Relaxed crystal structures

BaSe (Fm-3m), relaxed in HSEsol:
{"group": "Fm-3m", "cell": {"a": 6.564}, "sites": [["Ba", "4a", 0, 0, 0], ["Se", "4b", 0.5, 0.5, 0.5]]}

BaO (P63/mmc), relaxed in HSEsol:
{"group": "P6_3/mmc", "cell": {"a": 3.764, "c": 6.632}, "sites": [["Ba", "2a", 0, 0, 0], ["O", "2c", "1/3", "2/3", 0.25]]}

BaO (P63/mmc), relaxed in HSEsol:
{"group": "P6_3/mmc", "cell": {"a": 3.738, "c": 6.526}, "sites": [["O", "2a", 0, 0, 0], ["Ba", "2c", "1/3", "2/3", 0.25]]}

BaCaO2 (P63/mmc), relaxed in HSEsol:
{"group": "P6_3/mmc", "cell": {"a": 3.547, "c": 12.021}, "sites": [["Ca", "2a", 0, 0, 0], ["Ba", "2d", "1/3", "2/3", 0.75], ["O", "4f", "1/3", "2/3", 0.1103]]}

BaSrO2 (P63/mmc), relaxed in HSEsol:
{"group": "P6_3/mmc", "cell": {"a": 3.671, "c": 12.414}, "sites": [["Sr", "2a", 0, 0, 0], ["Ba", "2d", "1/3", "2/3", 0.75], ["O", "4f", "1/3", "2/3", 0.117]]}

BaZnOS (Cmcm), relaxed in HSEsol:
{"group": "Cmcm", "cell": {"a": 3.918, "b": 12.743, "c": 6.046}, "sites": [["Ba", "4c", 0, 0.3933, 0.25], ["Zn", "4c", 0, 0.098, 0.25], ["S", "4c", 0, 0.694, 0.25], ["O", "4a", 0, 0, 0]]}

BaSrO2 (P-6m2), relaxed in HSEsol:
{"group": "P-6m2", "cell": {"a": 3.62, "c": 6.346}, "sites": [["Ba", "1c", "1/3", "2/3", 0], ["Sr", "1f", "2/3", "1/3", 0.5], ["O", "2g", 0, 0, 0.2616]]}

Ba2SrCaO4 (P-3m1), relaxed in HSEsol:
{"group": "P-3m1", "cell": {"a": 3.61, "c": 12.22}, "sites": [["Ca", "1a", 0, 0, 0], ["Sr", "1b", 0, 0, 0.5], ["Ba", "2d", "1/3", "2/3", 0.7564], ["O", "2d", "1/3", "2/3", 0.1076], ["O", "2d", "1/3", "2/3", 0.38]]}

BaMgO2 (I-42d), relaxed in HSEsol:
{"group": "I-42d", "cell": {"a": 5.761, "c": 7.605}, "sites": [["Mg", "4a", 0, 0, 0], ["Ba", "4b", 0, 0, 0.5], ["O", "8d", 0.1672, 0.25, 0.125]]}

BaZnO2 (I-42d), relaxed in HSEsol:
{"group": "I-42d", "cell": {"a": 5.841, "c": 7.164}, "sites": [["Zn", "4a", 0, 0, 0], ["Ba", "4b", 0, 0, 0.5], ["O", "8d", 0.1667, 0.25, 0.125]]}

BaMgS2 (I-42d), relaxed in HSEsol:
{"group": "I-42d", "cell": {"a": 7.147, "c": 8.179}, "sites": [["Mg", "4a", 0, 0, 0], ["Ba", "4b", 0, 0, 0.5], ["S", "8d", 0.1817, 0.25, 0.125]]}

BaSrO2 (R-3m), relaxed in HSEsol:
{"group": "R-3m", "cell": {"a": 3.674, "c": 37.195}, "sites": [["Ba", "6c", 0, 0, 0.3775], ["Sr", "6c", 0, 0, 0.2058], ["O", "3a", 0, 0, 0], ["O", "3b", 0, 0, 0.5], ["O", "6c", 0, 0, 0.0886]]}

BaSrO2 (I41/amd), relaxed in HSEsol:
{"group": "I4_1/amd", "origin": 1, "cell": {"a": 5.297, "c": 10.591}, "sites": [["Ba", "4a", 0, 0, 0], ["Sr", "4b", 0, 0, 0.5], ["O", "8e", 0, 0, 0.2616]]}
